Relaxed structures from a DFT study of the I2 stacking fault on (0001) in a random wurtzite Ga0.833In0.167N alloy

They can include metastable forms and reference structures, such as a clean host or a free molecule. Learned potentials proposed many of the starting structures, and made any amorphous part.

The alloy (Ga60In12N72), relaxed in r2SCAN:
144
Lattice="9.7282 -5.6166 0 0 11.2332 0 -1.6214 -0.9361 15.8289" pbc="T T T"
Ga 0.035 0.068 0.246
Ga 8.106 -2.777 0.338
Ga 3.232 -0.01 0.339
Ga 6.411 -0.046 0.326
Ga 1.653 2.798 0.327
In 8.055 2.839 0.283
Ga 1.697 8.462 0.301
Ga 4.852 -2.812 0.394
Ga 4.821 2.75 0.377
In 0.04 5.613 0.362
Ga 3.286 5.62 0.36
Ga 6.471 5.62 0.409
N 0.126 0.08 2.173
N 8.113 -2.62 2.268
N 3.265 -0.017 2.307
N 6.445 0.002 2.303
N 1.634 2.835 2.321
N 4.826 2.76 2.342
N 3.248 5.618 2.326
N 1.773 8.37 2.253
N 4.889 -2.812 2.368
N 7.966 2.759 2.405
N 6.377 5.534 2.36
N 0.01 5.682 2.509
Ga 1.674 0.939 2.93
Ga 3.257 3.761 2.947
In 8.117 -4.626 2.968
Ga 3.287 -1.871 2.979
Ga 6.481 -1.83 2.981
Ga 4.846 0.917 2.98
Ga 8.025 0.926 3.004
Ga 6.401 3.706 3.033
Ga 0.006 3.775 2.969
Ga 1.69 6.574 2.991
Ga 4.842 6.554 3.011
In 0.036 9.352 2.983
N 3.259 -1.871 4.949
N 1.613 0.758 4.884
N 4.82 0.928 4.95
N 7.938 1.008 4.936
N -0.125 3.66 4.884
N 3.35 3.816 4.896
N 1.758 6.636 4.938
N 6.48 -1.85 4.96
N 6.475 3.75 5.008
N 4.899 6.584 5.002
N 8.139 -4.69 5.089
N 0.006 9.332 5.111
Ga 4.872 -2.761 5.594
Ga 8.062 -2.817 5.646
Ga 3.238 -0.032 5.598
Ga 6.427 0.018 5.622
In 1.634 2.758 5.613
Ga 4.857 2.792 5.589
Ga 8.09 2.808 5.631
Ga 3.281 5.629 5.606
Ga 6.515 5.621 5.598
In -0.025 5.651 5.598
Ga 1.669 8.446 5.645
Ga 0.009 -0.038 5.678
N 4.724 2.721 7.539
N 6.633 5.673 7.518
N 8.112 -2.781 7.609
N 4.865 -2.612 7.561
N 0.027 -0.018 7.635
N 3.204 0.015 7.572
N 6.48 0.05 7.591
N 8.245 2.71 7.573
N 3.102 5.516 7.578
N 1.649 8.411 7.599
N 1.556 2.763 7.742
N -0.029 5.583 7.733
Ga 8.167 -4.648 8.249
Ga 3.204 -1.82 8.223
Ga 6.527 -1.8 8.224
Ga 4.823 0.897 8.241
In 6.491 3.697 8.248
In 4.863 6.586 8.191
Ga 1.611 0.901 8.293
Ga 8.107 0.918 8.293
Ga -0.022 3.736 8.32
Ga 3.183 3.663 8.265
Ga 1.564 6.559 8.252
Ga 0.033 9.343 8.253
N 8.148 -4.658 10.228
N 3.095 -1.799 10.171
N 6.646 -1.771 10.173
N 1.595 0.896 10.243
N 4.862 0.88 10.224
N 3.251 3.542 10.222
N 1.485 6.644 10.194
N -0.042 9.38 10.229
N 8.095 0.965 10.259
N 0.02 3.752 10.275
N 5.007 6.484 10.303
N 6.496 3.712 10.373
Ga 8.141 -2.795 10.893
In 4.879 -2.719 10.873
Ga -0.005 -0.01 10.891
Ga 3.204 0.013 10.886
Ga 6.513 0.031 10.89
Ga 1.586 2.734 10.866
Ga 4.895 2.728 10.903
Ga 8.128 2.805 10.917
Ga -0.033 5.625 10.886
In 3.192 5.569 10.865
Ga 6.587 5.589 10.909
Ga 1.557 8.465 10.885
N 1.488 2.694 12.81
N 6.637 5.571 12.845
N 8.079 -2.794 12.872
N 0 -0.021 12.867
N 3.213 0.005 12.854
N 6.516 0.016 12.87
N 5.001 2.712 12.853
N 8.16 2.802 12.873
N -0.001 5.604 12.858
N 1.612 8.44 12.866
N 4.848 -2.628 12.979
N 3.12 5.664 12.96
Ga 8.158 -4.656 13.516
Ga 6.498 -1.819 13.536
Ga 1.591 0.89 13.522
Ga 4.858 0.869 13.493
Ga 8.141 0.951 13.476
Ga -0.008 3.731 13.488
Ga 6.553 3.738 13.483
Ga 0.009 9.366 13.515
Ga 3.193 -1.838 13.56
In 3.226 3.652 13.569
Ga 1.565 6.585 13.553
In 4.909 6.576 13.587
N 4.715 0.836 15.445
N 6.479 3.924 15.448
N -1.489 6.644 15.412
N 8.12 -4.61 15.486
N 3.185 -1.908 15.531
N 6.38 -1.895 15.478
N 1.606 0.902 15.508
N 0.154 3.677 15.454
N 1.652 6.545 15.521
N 0.015 9.384 15.48
N 3.268 3.696 15.69
N 4.858 6.552 15.72

The alloy (Ga60In12N72), relaxed in r2SCAN:
144
Lattice="9.7282 -5.6166 0 0 11.2332 0 0 1.8722 15.8287" pbc="T T T"
Ga 1.672 2.881 0.246
Ga 3.321 0.027 0.3
Ga 6.491 -0.021 0.35
Ga 9.711 0.025 0.291
Ga 8.024 2.77 0.313
In 9.674 5.664 0.28
Ga 8.101 -2.771 0.373
Ga 4.864 2.761 0.377
Ga 3.247 5.615 0.378
Ga 6.457 5.582 0.42
In 1.617 8.429 0.361
Ga 4.899 8.423 0.371
N 9.722 0.182 2.23
N 1.76 2.886 2.172
N 8.01 -2.869 2.332
N 3.398 -0.065 2.252
N 6.524 -0.018 2.333
N 4.895 2.765 2.336
N 8.065 2.812 2.293
N 4.869 8.421 2.336
N 3.239 5.644 2.361
N 6.46 5.581 2.377
N 9.591 5.576 2.403
N 1.617 8.49 2.509
Ga 3.303 3.74 2.941
Ga 6.469 -1.874 3.002
In 1.666 0.925 2.983
Ga 4.92 0.914 2.981
Ga 8.101 0.976 2.964
Ga 6.471 3.726 2.987
Ga 9.639 3.743 3.003
In 0.023 3.802 2.963
Ga 8.034 6.535 3.033
Ga 1.607 6.583 2.967
Ga 4.875 6.569 2.963
Ga 3.306 9.374 2.991
N 4.885 0.928 4.949
N 8.1 0.957 4.948
N 3.236 3.564 4.893
N 9.556 3.823 4.935
N 1.484 6.471 4.882
N 4.969 6.626 4.909
N 3.377 9.442 4.938
N 6.523 -1.841 4.995
N 6.443 3.737 4.954
N 8.101 6.568 5.008
N 1.63 0.908 5.112
N 0.035 3.736 5.087
Ga 8.139 -2.8 5.6
Ga 3.292 0.019 5.648
Ga 6.497 0.043 5.593
Ga 9.679 -0.009 5.647
Ga 4.861 2.771 5.597
Ga 8.049 2.825 5.618
In 3.247 5.567 5.608
Ga 6.482 5.603 5.587
Ga 9.712 5.621 5.631
Ga 4.904 8.44 5.608
In 1.591 8.461 5.596
Ga 1.631 2.77 5.683
N 8.255 -2.752 7.52
N 6.349 5.531 7.538
N 3.272 -0.012 7.603
N 6.489 0.193 7.559
N 1.649 2.791 7.641
N 4.826 2.821 7.57
N 8.103 2.857 7.585
N 0.005 5.643 7.609
N 4.727 8.329 7.582
N 0.139 11.136 7.574
N 3.174 5.572 7.737
N 1.591 8.393 7.73
In 6.489 -1.838 8.201
Ga 4.83 0.988 8.226
Ga 8.148 1.008 8.22
Ga 6.445 3.704 8.233
Ga 1.655 0.917 8.257
Ga 3.236 3.712 8.295
Ga 9.726 3.727 8.292
Ga 0.058 3.777 8.253
Ga 1.599 6.547 8.319
Ga 4.803 6.471 8.258
In 8.114 6.506 8.253
Ga 3.185 9.367 8.252
N 1.581 0.954 10.236
N 4.728 1.01 10.176
N 8.267 1.037 10.162
N 3.223 3.711 10.247
N 6.484 3.685 10.21
N 0.036 3.766 10.231
N 4.866 6.348 10.212
N 3.105 9.452 10.193
N 6.638 -1.943 10.316
N 9.71 3.772 10.259
N 1.639 6.569 10.275
N 8.117 6.511 10.379
Ga 8.212 -2.851 10.926
Ga 3.189 0.039 10.88
In 6.513 0.089 10.885
Ga 1.619 2.805 10.88
Ga 4.836 2.826 10.889
Ga 8.126 2.834 10.885
Ga 6.505 5.528 10.892
Ga 0.031 5.636 10.885
Ga 3.201 5.553 10.874
Ga 1.581 8.444 10.891
In 4.815 8.373 10.852
Ga 0.022 11.223 10.927
N 1.627 2.805 12.848
N 3.089 5.529 12.824
N 6.59 5.503 12.831
N 8.269 -2.895 12.873
N 3.258 0.016 12.858
N 9.698 0.025 12.854
N 4.852 2.82 12.863
N 8.116 2.806 12.855
N 1.602 8.442 12.87
N 4.746 8.465 12.942
N 0.057 11.213 12.893
N 6.497 0.171 12.994
Ga 1.653 0.956 13.477
Ga 3.222 3.712 13.502
Ga 6.495 3.683 13.525
Ga 9.71 3.743 13.494
Ga 0.051 3.785 13.494
Ga 8.143 6.483 13.488
Ga 1.586 6.576 13.494
Ga 3.2 9.392 13.542
In 6.537 -1.866 13.574
Ga 4.843 0.972 13.554
Ga 8.137 0.985 13.567
In 4.841 6.465 13.584
N 1.749 1.035 15.413
N 9.595 3.715 15.44
N 7.952 6.466 15.445
N 4.896 0.917 15.518
N 8.106 0.947 15.54
N 6.439 3.693 15.504
N 3.265 3.759 15.474
N 0.008 3.94 15.452
N 1.631 6.623 15.474
N 3.364 9.304 15.502
N 6.517 -1.905 15.7
N 4.845 6.509 15.711

The alloy (Ga60In12N72), relaxed in r2SCAN:
144
Lattice="9.7282 -5.6166 0 0 11.2332 0 1.6214 -0.9361 15.8263" pbc="T T T"
Ga 9.693 -5.585 0.311
Ga 4.938 -2.775 0.337
Ga 6.487 -0.022 0.336
Ga 9.666 -0.026 0.329
Ga 3.274 0.067 0.267
Ga 1.602 2.835 0.275
Ga 8.057 2.782 0.326
In 1.555 8.482 0.303
Ga 8.142 -2.806 0.398
Ga 4.889 2.752 0.388
In 3.242 5.628 0.378
Ga 6.562 5.592 0.416
N 3.364 0.074 2.19
N 1.614 2.992 2.219
N 5.012 -2.866 2.286
N 6.514 -0.025 2.307
N 9.698 0.014 2.304
N 8.064 2.78 2.305
N 9.604 5.55 2.281
N 8.164 -2.811 2.368
N 4.872 2.801 2.367
N 6.513 5.6 2.37
N 1.475 8.386 2.419
N 3.243 5.68 2.526
In 1.616 0.989 2.945
In 3.277 -1.884 3.001
Ga 6.545 -1.879 2.979
Ga 9.737 -1.819 2.98
Ga 4.918 0.915 2.952
Ga 8.091 0.931 2.962
Ga 6.495 3.747 2.965
Ga 9.634 3.727 3.007
Ga 3.237 3.763 2.959
Ga 1.54 6.554 3.018
Ga 4.937 6.562 2.999
Ga 8.094 6.557 3.013
N 6.51 -1.875 4.949
N 4.858 0.747 4.9
N 8.066 0.934 4.937
N 3.111 3.655 4.876
N 6.593 3.809 4.911
N 1.453 6.629 4.945
N 5.004 6.631 4.947
N 8.15 -4.65 5.002
N 9.729 -1.847 4.958
N 9.716 3.759 4.989
N 1.652 0.924 5.073
N 3.25 9.33 5.124
Ga 9.761 -5.613 5.599
Ga 4.917 -2.79 5.649
Ga 8.122 -2.763 5.593
Ga 6.488 -0.035 5.598
Ga 9.67 0.021 5.619
Ga 1.577 2.794 5.644
In 4.87 2.753 5.611
Ga 8.105 2.793 5.588
In 3.218 5.645 5.595
Ga 6.529 5.626 5.609
Ga 1.6 8.429 5.63
Ga 3.249 -0.039 5.681
N 9.877 -5.564 7.517
N 7.972 2.721 7.539
N 4.894 -2.819 7.605
N 8.109 -2.615 7.56
N 3.27 -0.015 7.639
N 6.45 0.016 7.571
N 9.722 0.049 7.586
N 1.627 2.832 7.606
N 6.35 5.518 7.585
N 1.758 8.327 7.572
N 4.798 2.765 7.742
N 3.214 5.583 7.732
In 8.113 -4.647 8.198
Ga 6.451 -1.817 8.226
Ga 9.77 -1.801 8.217
Ga 8.068 0.897 8.238
Ga 3.273 -1.89 8.252
Ga 4.857 0.904 8.294
Ga 1.679 0.966 8.25
Ga 3.218 3.737 8.321
Ga 6.428 3.661 8.262
In 9.736 3.696 8.255
Ga 1.619 6.535 8.29
Ga 4.806 6.56 8.253
N 6.347 -1.79 10.176
N 9.887 -1.776 10.16
N 4.842 0.905 10.247
N 8.107 0.88 10.216
N 1.655 0.951 10.225
N 6.495 3.538 10.221
N 4.723 6.65 10.197
N 3.194 9.384 10.23
N 8.262 -4.752 10.314
N 3.253 3.756 10.279
N 1.601 6.578 10.257
N 9.745 3.701 10.378
In 6.436 5.568 10.848
Ga 9.835 -5.664 10.925
Ga 4.801 -2.753 10.875
In 8.129 -2.719 10.88
Ga 3.238 0 10.88
Ga 6.457 0.026 10.893
Ga 9.747 0.019 10.884
Ga 4.822 2.747 10.87
Ga 8.143 2.721 10.902
Ga 1.643 2.811 10.887
Ga 3.199 5.633 10.889
Ga 1.645 8.41 10.931
N 4.856 -2.753 12.85
N 3.248 0.008 12.847
N 4.712 2.736 12.82
N 8.251 2.698 12.846
N 6.471 0.035 12.869
N 9.734 -0.018 12.853
N 1.567 2.794 12.857
N 9.887 5.519 12.868
N 3.221 5.626 12.868
N 6.363 5.667 12.941
N 1.686 8.388 12.898
N 8.099 -2.635 12.988
Ga 3.246 -1.827 13.495
Ga 6.452 -1.817 13.544
Ga 1.663 0.937 13.528
Ga 4.837 0.928 13.505
Ga 8.127 0.879 13.531
Ga 3.176 3.748 13.47
Ga 9.803 3.681 13.522
Ga 1.597 6.527 13.496
Ga 4.815 6.622 13.501
In 8.164 -4.672 13.567
Ga 9.747 -1.84 13.568
In 6.486 3.656 13.552
N 3.24 -1.678 15.449
N 11.202 0.852 15.445
N 3.119 3.722 15.424
N 4.978 6.667 15.439
N 9.705 -1.904 15.536
N 6.49 -1.85 15.505
N 8.09 0.891 15.511
N 1.612 0.951 15.508
N 4.873 0.997 15.481
N 9.75 3.712 15.499
N 8.168 -4.707 15.69
N 6.634 3.655 15.67

The alloy (Ga60In12N72), relaxed in r2SCAN:
144
Lattice="9.7282 -5.6166 0 0 11.2332 0 0 -1.8722 15.8283" pbc="T T T"
Ga 9.705 -1.924 0.316
Ga 3.33 -1.81 0.299
Ga 8.051 0.919 0.332
Ga 1.68 0.971 0.276
Ga 4.881 0.97 0.33
In 9.699 3.773 0.253
In 1.634 6.481 0.297
Ga 8.069 -4.642 0.356
Ga 6.49 -1.822 0.373
Ga 3.236 3.697 0.371
Ga 6.462 3.765 0.373
Ga 4.874 6.591 0.403
N 3.381 -1.808 2.245
N 1.768 0.997 2.223
N 7.984 -4.598 2.311
N 9.7 -1.898 2.286
N 6.491 -1.823 2.344
N 8.077 0.931 2.302
N 4.902 0.977 2.31
N 3.252 3.727 2.343
N 6.493 3.769 2.341
N 9.615 3.662 2.365
N 1.62 6.357 2.425
N 4.845 6.576 2.364
Ga 3.311 0.014 2.921
Ga 1.612 2.822 2.909
Ga 4.887 2.829 2.949
Ga 4.907 -2.789 2.976
Ga 8.079 -2.769 2.975
Ga 6.475 0.019 2.977
Ga 9.659 -0.042 2.955
In 0.02 0.057 2.992
Ga 8.052 2.771 3.009
Ga 3.29 5.574 2.999
Ga 6.457 5.637 2.998
In 1.683 8.39 3.018
N 1.479 2.737 4.836
N 4.878 -2.806 4.948
N 3.232 -0.168 4.879
N 6.44 0.007 4.946
N 9.56 0.071 4.898
N 4.969 2.877 4.899
N 3.371 5.672 4.947
N 8.093 -2.781 4.956
N 8.105 2.808 4.993
N 6.524 5.646 4.996
N 0.037 -0.004 5.11
N 1.637 8.391 5.141
Ga 6.492 -3.698 5.595
Ga 9.679 -3.745 5.639
Ga 4.858 -0.962 5.593
Ga 8.047 -0.91 5.608
In 3.236 1.834 5.598
Ga 6.482 1.863 5.59
Ga 9.715 1.865 5.629
In 1.58 4.711 5.606
Ga 4.906 4.688 5.611
Ga 8.141 4.68 5.598
Ga 1.635 -0.975 5.685
Ga 3.297 7.493 5.65
N 6.35 1.789 7.537
N 8.254 4.729 7.518
N 6.488 -3.55 7.559
N 1.652 -0.957 7.642
N 4.827 -0.92 7.566
N 8.106 -0.884 7.58
N 0.008 1.9 7.603
N 4.726 4.581 7.583
N 0.139 7.382 7.573
N 3.276 7.469 7.607
N 3.172 1.829 7.731
N 1.589 4.643 7.737
Ga 4.829 -2.753 8.222
Ga 8.15 -2.735 8.213
Ga 0.061 0.03 8.242
Ga 6.446 -0.037 8.228
In 6.488 5.65 8.192
Ga 3.235 -0.033 8.291
Ga 9.727 -0.02 8.302
Ga 4.803 2.725 8.254
Ga 1.596 2.798 8.325
In 8.118 2.756 8.254
Ga 3.184 5.618 8.256
Ga 1.655 8.401 8.253
N 4.727 -2.725 10.171
N 8.271 -2.71 10.157
N 6.486 -0.052 10.206
N 0.04 0.015 10.22
N 3.222 -0.037 10.242
N 4.869 2.606 10.207
N 3.101 5.707 10.199
N 1.577 8.441 10.235
N 9.715 0.026 10.271
N 1.635 2.815 10.281
N 6.634 5.55 10.305
N 8.122 2.769 10.38
In 4.815 4.631 10.849
In 6.51 -3.65 10.873
Ga 1.619 -0.942 10.883
Ga 4.84 -0.91 10.887
Ga 8.122 -0.913 10.877
Ga 3.208 1.803 10.861
Ga 6.509 1.791 10.893
Ga 0.024 1.873 10.889
Ga 8.21 4.646 10.91
Ga 1.585 4.686 10.902
Ga 0.023 7.48 10.938
Ga 3.189 7.535 10.875
N 8.108 -0.942 12.842
N 3.108 1.773 12.8
N 6.597 1.785 12.835
N 8.25 4.614 12.848
N 9.679 -3.766 12.864
N 1.633 -0.948 12.858
N 4.865 -0.897 12.86
N 1.611 4.661 12.89
N 4.739 4.737 12.94
N 0.053 7.469 12.915
N 3.263 7.527 12.85
N 6.49 -3.553 12.979
Ga 0.042 -0.015 13.531
Ga 3.23 -0.025 13.505
Ga 6.511 -0.029 13.528
Ga 9.708 -0.03 13.472
Ga 1.581 2.752 13.48
Ga 8.137 2.787 13.488
Ga 3.2 5.677 13.531
Ga 1.66 8.442 13.497
Ga 8.135 -2.76 13.565
Ga 4.852 -2.736 13.55
In 4.834 2.738 13.579
In 6.525 5.651 13.564
N 9.597 -0.095 15.398
N 1.62 2.602 15.434
N 7.938 2.918 15.441
N 9.722 -5.658 15.511
N 8.115 -2.815 15.532
N 1.762 -2.734 15.45
N 4.916 -2.742 15.511
N 3.291 0.01 15.475
N 6.475 0.032 15.507
N 3.347 5.713 15.487
N 6.473 -5.56 15.684
N 4.825 2.828 15.704

The alloy (Ga60In12N72), relaxed in r2SCAN:
144
Lattice="9.7282 -5.6166 0 0 11.2332 0 1.6214 0.9361 15.8325" pbc="T T T"
Ga 3.3 -1.863 0.311
Ga 9.682 -1.894 0.306
Ga 1.624 0.947 0.269
Ga 8.056 0.929 0.335
Ga 4.889 0.962 0.294
Ga 3.258 3.702 0.328
In 9.713 3.784 0.313
In 1.631 6.508 0.309
Ga 6.487 -1.827 0.37
Ga 6.473 3.757 0.359
Ga 4.885 6.573 0.395
Ga 8.107 6.585 0.375
N 1.493 0.855 2.206
N 4.994 1.004 2.24
N 6.47 -1.832 2.336
N 9.582 -1.781 2.268
N 8.109 0.971 2.315
N 3.363 3.789 2.269
N 6.532 3.77 2.333
N 8.116 6.579 2.344
N 3.238 9.191 2.269
N 9.706 3.738 2.446
N 1.6 6.53 2.442
N 4.873 6.552 2.365
Ga 4.926 2.816 2.935
Ga 8.065 -2.781 2.984
In 3.271 -0.028 2.957
Ga 6.517 0.024 2.968
Ga 9.686 0.03 2.996
In 1.6 2.838 2.961
Ga 8.095 2.806 3.005
Ga 3.253 5.615 2.958
Ga 6.51 5.637 2.951
Ga 9.685 5.604 3.009
Ga 1.591 8.403 2.993
Ga 4.894 8.412 2.957
N 6.499 0.004 4.941
N 4.86 2.634 4.889
N 3.123 5.53 4.878
N 6.598 5.684 4.9
N 1.487 8.504 4.928
N 4.982 8.495 4.913
N 8.139 -2.773 4.984
N 9.709 0.019 4.971
N 8.066 2.803 4.968
N 9.74 5.634 4.99
N 3.25 -0.028 5.092
N 1.649 2.797 5.085
Ga 9.755 -3.735 5.599
Ga 4.909 -0.922 5.63
Ga 8.106 -0.889 5.6
Ga 6.482 1.84 5.606
Ga 9.685 1.897 5.613
In 4.88 4.629 5.618
Ga 1.576 4.671 5.638
Ga 8.116 4.673 5.584
In 3.223 7.509 5.621
Ga 6.52 7.503 5.592
Ga 1.617 10.3 5.633
Ga 3.252 1.833 5.669
N 9.874 -3.688 7.517
N 7.976 4.601 7.534
N 4.893 -0.95 7.592
N 8.105 -0.74 7.562
N 3.272 1.853 7.631
N 6.448 1.889 7.574
N 9.732 1.926 7.584
N 1.629 4.706 7.604
N 6.343 7.394 7.569
N 1.765 10.199 7.574
N 4.799 4.635 7.746
N 3.215 7.452 7.747
In 8.106 -2.773 8.189
Ga 6.448 0.055 8.225
Ga 9.771 0.072 8.214
Ga 1.682 2.839 8.245
Ga 8.07 2.772 8.229
Ga 3.278 -0.018 8.254
Ga 4.856 2.773 8.296
Ga 6.428 5.538 8.256
Ga 3.219 5.605 8.328
In 9.742 5.571 8.251
Ga 1.624 8.409 8.3
Ga 4.807 8.433 8.255
N 3.201 0.018 10.234
N 6.347 0.081 10.174
N 9.889 0.097 10.159
N 1.662 2.824 10.223
N 4.843 2.769 10.248
N 8.106 2.756 10.208
N 6.492 5.415 10.211
N 4.723 8.517 10.198
N 8.259 -2.873 10.3
N 3.256 5.623 10.284
N 1.61 8.453 10.268
N 9.746 5.579 10.374
In 6.441 7.444 10.844
Ga 9.83 -3.779 10.912
Ga 4.81 -0.89 10.877
In 8.129 -0.845 10.881
Ga 3.239 1.865 10.888
Ga 6.46 1.895 10.894
Ga 9.747 1.896 10.874
Ga 4.827 4.61 10.866
Ga 8.137 4.6 10.89
Ga 1.645 4.684 10.89
Ga 3.205 7.495 10.901
Ga 1.644 10.289 10.935
N 9.87 -3.813 12.849
N 4.881 -0.904 12.848
N 9.735 1.869 12.837
N 4.725 4.578 12.81
N 8.231 4.593 12.83
N 3.248 1.856 12.862
N 6.482 1.905 12.872
N 1.571 4.666 12.865
N 3.229 7.471 12.889
N 6.371 7.55 12.931
N 1.675 10.277 12.907
N 8.105 -0.751 12.989
Ga 3.278 0.008 13.497
Ga 1.658 2.801 13.524
Ga 4.841 2.775 13.516
Ga 8.138 2.778 13.519
Ga 3.2 5.568 13.488
Ga 9.77 5.592 13.499
Ga 1.6 8.404 13.48
Ga 4.825 8.476 13.522
In 8.153 -2.78 13.586
Ga 6.461 0.059 13.562
Ga 9.749 0.055 13.56
In 6.466 5.547 13.552
N 3.381 0.055 15.443
N 11.216 2.737 15.408
N 6.509 0.036 15.533
N 9.717 0.011 15.521
N 1.605 2.795 15.495
N 4.883 2.798 15.498
N 8.103 2.837 15.49
N 3.239 5.431 15.452
N 9.583 5.721 15.455
N 4.982 8.491 15.467
N 8.117 -2.768 15.713
N 6.472 5.631 15.669

The alloy (Ga60In12N72), relaxed in r2SCAN:
144
Lattice="9.7282 -5.6166 0 0 11.2332 0 -1.6214 0.9361 15.8285" pbc="T T T"
Ga 3.297 -1.812 0.342
Ga 6.457 -1.815 0.35
Ga 8.048 0.907 0.323
Ga 1.673 0.974 0.283
Ga 4.865 0.969 0.335
Ga 0.013 3.705 0.28
In 1.641 6.509 0.33
Ga 8.079 6.551 0.319
In -0.016 9.366 0.29
Ga 3.241 3.713 0.37
Ga 6.453 3.747 0.36
Ga 4.881 6.598 0.407
N 1.755 0.997 2.231
N 0.137 3.799 2.227
N 8.005 6.458 2.25
N 3.233 -1.847 2.317
N 6.341 -1.758 2.305
N 8.08 0.919 2.293
N 4.869 0.98 2.312
N 6.472 3.73 2.323
N 3.264 3.768 2.343
N 4.853 6.592 2.37
N 0.008 9.173 2.417
N 1.645 6.539 2.474
In 8.098 -2.77 2.947
Ga 1.673 2.812 2.935
Ga -0.018 5.62 2.93
Ga 4.83 -2.775 3.001
In 0.05 -0.024 3.006
Ga 3.285 0.02 2.954
Ga 6.456 0.052 2.98
Ga 4.858 2.818 2.974
Ga 8.054 2.769 2.969
Ga 3.279 5.623 2.997
Ga 6.442 5.588 2.979
Ga 1.678 8.405 3.013
N 3.26 0.004 4.932
N 1.608 2.635 4.887
N 4.828 2.809 4.944
N 7.953 2.876 4.908
N -0.147 5.536 4.853
N 3.362 5.677 4.937
N 4.901 -2.773 4.997
N 6.471 0.029 4.958
N 6.497 5.619 4.97
N 1.76 8.496 4.957
N 8.137 -2.82 5.076
N 0.014 11.205 5.129
Ga 6.518 -3.745 5.589
Ga 1.677 -0.919 5.649
Ga 4.869 -0.886 5.594
Ga 8.052 -0.948 5.635
Ga 3.24 1.846 5.59
Ga 6.434 1.896 5.612
In 1.617 4.638 5.605
Ga 4.879 4.666 5.593
Ga 8.099 4.673 5.626
In -0.026 7.515 5.608
Ga 3.289 7.498 5.619
Ga 0.006 1.836 5.68
N 6.633 -3.694 7.511
N 4.738 4.596 7.54
N 1.654 -0.948 7.605
N 8.112 -0.912 7.6
N 4.864 -0.739 7.559
N 0.027 1.855 7.637
N 3.207 1.89 7.564
N 6.487 1.924 7.582
N 8.247 4.577 7.57
N 3.107 7.393 7.589
N 1.552 4.638 7.736
N -0.029 7.453 7.738
In 4.871 -2.771 8.195
Ga 8.165 -2.778 8.244
Ga 3.208 0.058 8.225
Ga 6.528 0.072 8.214
Ga 4.827 2.77 8.23
Ga 0.033 -0.02 8.252
Ga 1.613 2.775 8.288
Ga 8.108 2.789 8.299
Ga 3.186 5.534 8.252
Ga -0.026 5.606 8.323
In 6.501 5.568 8.257
Ga 1.565 8.432 8.255
N 8.145 -2.794 10.223
N 3.104 0.083 10.173
N 6.648 0.096 10.158
N 1.6 2.77 10.239
N 4.864 2.754 10.207
N 3.249 5.415 10.205
N 1.48 8.518 10.197
N -0.045 11.251 10.232
N 5.014 -2.873 10.309
N 8.093 2.834 10.267
N 0.012 5.624 10.279
N 6.501 5.576 10.381
In 3.193 7.44 10.848
Ga 6.588 -3.781 10.915
Ga 1.565 -0.889 10.876
Ga 8.131 -0.934 10.891
In 4.886 -0.84 10.88
Ga -0.002 1.865 10.883
Ga 3.216 1.898 10.889
Ga 6.502 1.894 10.877
Ga 1.587 4.612 10.856
Ga 4.887 4.597 10.891
Ga 8.131 4.67 10.936
Ga -0.036 7.497 10.898
N 1.633 -0.897 12.849
N 6.487 1.864 12.842
N 1.488 4.583 12.795
N 4.973 4.588 12.833
N 6.628 -3.818 12.854
N 8.061 -0.955 12.867
N 0.011 1.859 12.858
N 3.236 1.909 12.861
N 8.163 4.655 12.909
N -0.008 7.477 12.883
N 3.115 7.549 12.94
N 4.859 -0.742 12.989
Ga 8.151 -2.824 13.526
Ga 0.033 0.016 13.504
Ga 1.605 2.787 13.507
Ga 4.885 2.772 13.524
Ga 8.088 2.776 13.474
Ga -0.031 5.576 13.472
Ga 6.521 5.577 13.484
Ga 1.578 8.491 13.538
In 4.903 -2.775 13.564
Ga 6.511 0.046 13.566
Ga 3.211 0.071 13.555
In 3.213 5.549 13.573
N 7.975 2.703 15.398
N 0.022 5.449 15.421
N 6.332 5.682 15.433
N 8.104 -2.847 15.504
N 6.49 -0.02 15.535
N 0.127 0.077 15.458
N 3.254 0.064 15.516
N 1.66 2.829 15.48
N 4.844 2.822 15.503
N 1.732 8.531 15.495
N 4.864 -2.757 15.687
N 3.211 5.644 15.697
